Relaxed crystal structures

MoOF4 (I4), relaxed in r2SCAN:
{"group": "I4", "cell": {"a": 6.431, "c": 4.136}, "sites": [["Mo", "2a", 0, 0, 0.087], ["O", "2a", 0, 0, 0.4921], ["F", "8c", 0.2659, 0.0852, -0.0094]]}

MoO2F2 (Cmcm), relaxed in r2SCAN:
{"group": "Cmcm", "cell": {"a": 5.56, "b": 5.62, "c": 8.529}, "sites": [["Mo", "4c", 0, 0.3395, 0.25], ["O", "8g", 0.2416, 0.5282, 0.25], ["F", "8f", 0, 0.2488, 0.0415]]}

MoO2F2 (R3c), relaxed in r2SCAN:
{"group": "R3c", "cell": {"a": 10.826, "c": 13.683}, "sites": [["Mo", "18b", 0.3235, 0.191, -0.0833], ["O", "18b", 0.2163, 0.2156, -0.0023], ["O", "18b", 0.3786, 0.3307, -0.1635], ["F", "18b", 0.1852, 0.043, -0.1565], ["F", "18b", 0.486, 0.2623, -0.0087]]}

MoO2F2 (P-3), relaxed in r2SCAN:
{"group": "P-3", "cell": {"a": 11.991, "c": 3.818}, "sites": [["Mo", "6g", 0.5603, 0.7362, 0.3121], ["O", "6g", 0.7021, 0.8702, 0.2862], ["O", "6g", 0.5315, 0.7141, 0.7633], ["F", "6g", 0.6044, 0.6108, 0.2386], ["F", "6g", 0.4468, 0.8052, 0.2472]]}

MoO2F2 (R32), relaxed in r2SCAN:
{"group": "R32", "cell": {"a": 7.544, "c": 15.487}, "sites": [["Mo", "9d", 0.5438, 0, 0], ["O", "18f", 0.7862, 0.2072, -0.0123], ["F", "18f", 0.5029, 0.0424, 0.1137]]}

MoOF4 (P4/n), relaxed in r2SCAN:
{"group": "P4/n", "origin": 2, "cell": {"a": 6.469, "c": 4.122}, "sites": [["Mo", "2c", 0.25, 0.25, 0.3497], ["O", "2c", 0.25, 0.25, 0.7564], ["F", "8g", 0.5144, 0.3356, 0.2548]]}

BeMoO4 (F-43m), relaxed in PBEsol:
{"group": "F-43m", "cell": {"a": 7.791}, "sites": [["Be", "4a", 0, 0, 0], ["Mo", "4c", 0.25, 0.25, 0.25], ["O", "16e", 0.1197, 0.1197, 0.1197]]}

Li2MoO4 (Fd-3m), relaxed in PBEsol:
{"group": "Fd-3m", "origin": 2, "cell": {"a": 8.399}, "sites": [["Mo", "8a", 0.125, 0.125, 0.125], ["Li", "16d", 0.5, 0.5, 0.5], ["O", "32e", 0.247, 0.247, 0.247]]}

BeMoO4 (P-43m), relaxed in r2SCAN:
{"group": "P-43m", "cell": {"a": 3.96}, "sites": [["Mo", "1a", 0, 0, 0], ["Be", "1b", 0.5, 0.5, 0.5], ["O", "4e", 0.2584, 0.2584, 0.2584]]}
